Relaxed structures: Fm-3m NaCl(100) on I4/mmm K2HgO2(001)

1 cell of NaCl(100) on 1 of K2HgO2(001), with [01-1] along [010]; the film is strained by −1.8% and −1.8% in the plane and +0.9% along its normal. The learned potential PET-MAD placed the film on the substrate, for up to three pairs of terminations. DFT then relaxed up to 6 Å on each side of the interface, with the rest of the substrate held and the rest of the film rigid, and the same atoms of each slab alone.

The interface (7 Cl, 3 Hg, 6 K, 7 Na and 6 O atoms), relaxed in r2SCAN+rVV10:
29
Lattice="3.856 0 0 0 3.856 0 0 0 51.84" pbc="T T F"
K 1.935 1.931 6.693
O 0.008 0.003 7.114
Hg 0.004 0.003 9.088
O 3.851 3.855 11.059
K 1.928 1.928 11.444
K 0 0 13.684
O 1.928 1.928 14.075
Hg 1.928 1.928 16.061
O 1.928 1.928 18.047
K 0 0 18.439
K 1.928 1.928 20.678
O 0 0 21.092
Hg 0.007 3.854 23.062
O 0.013 3.852 25.035
K 1.94 1.924 25.274
Na 0.018 3.852 28.074
Cl 1.947 1.924 28.252
Na 1.948 1.924 31.024
Cl 0.02 3.853 30.996
Cl 1.95 1.925 33.819
Na 0.022 3.853 33.819
Na 1.95 1.925 36.62
Cl 0.022 3.853 36.62
Cl 1.95 1.925 39.422
Na 0.022 3.853 39.422
Na 1.96 1.929 42.239
Cl 0.026 3.853 42.208
Na 0.025 3.852 44.965
Cl 1.953 1.923 45.078

The strained slab of Fm-3m NaCl(100) alone (7 Cl and 7 Na atoms), relaxed in r2SCAN+rVV10:
14
Lattice="3.856 0 0 0 3.856 0 0 0 30.24" pbc="T T F"
Cl 1.954 1.908 6.666
Na 0.028 3.835 6.781
Na 1.954 1.917 9.486
Cl 0.03 3.847 9.527
Cl 1.959 1.926 12.315
Na 0.03 3.854 12.315
Na 1.959 1.926 15.116
Cl 0.03 3.854 15.116
Cl 1.959 1.926 17.918
Na 0.03 3.854 17.918
Na 1.969 1.931 20.736
Cl 0.035 3.855 20.704
Na 0.034 3.854 23.461
Cl 1.962 1.924 23.574
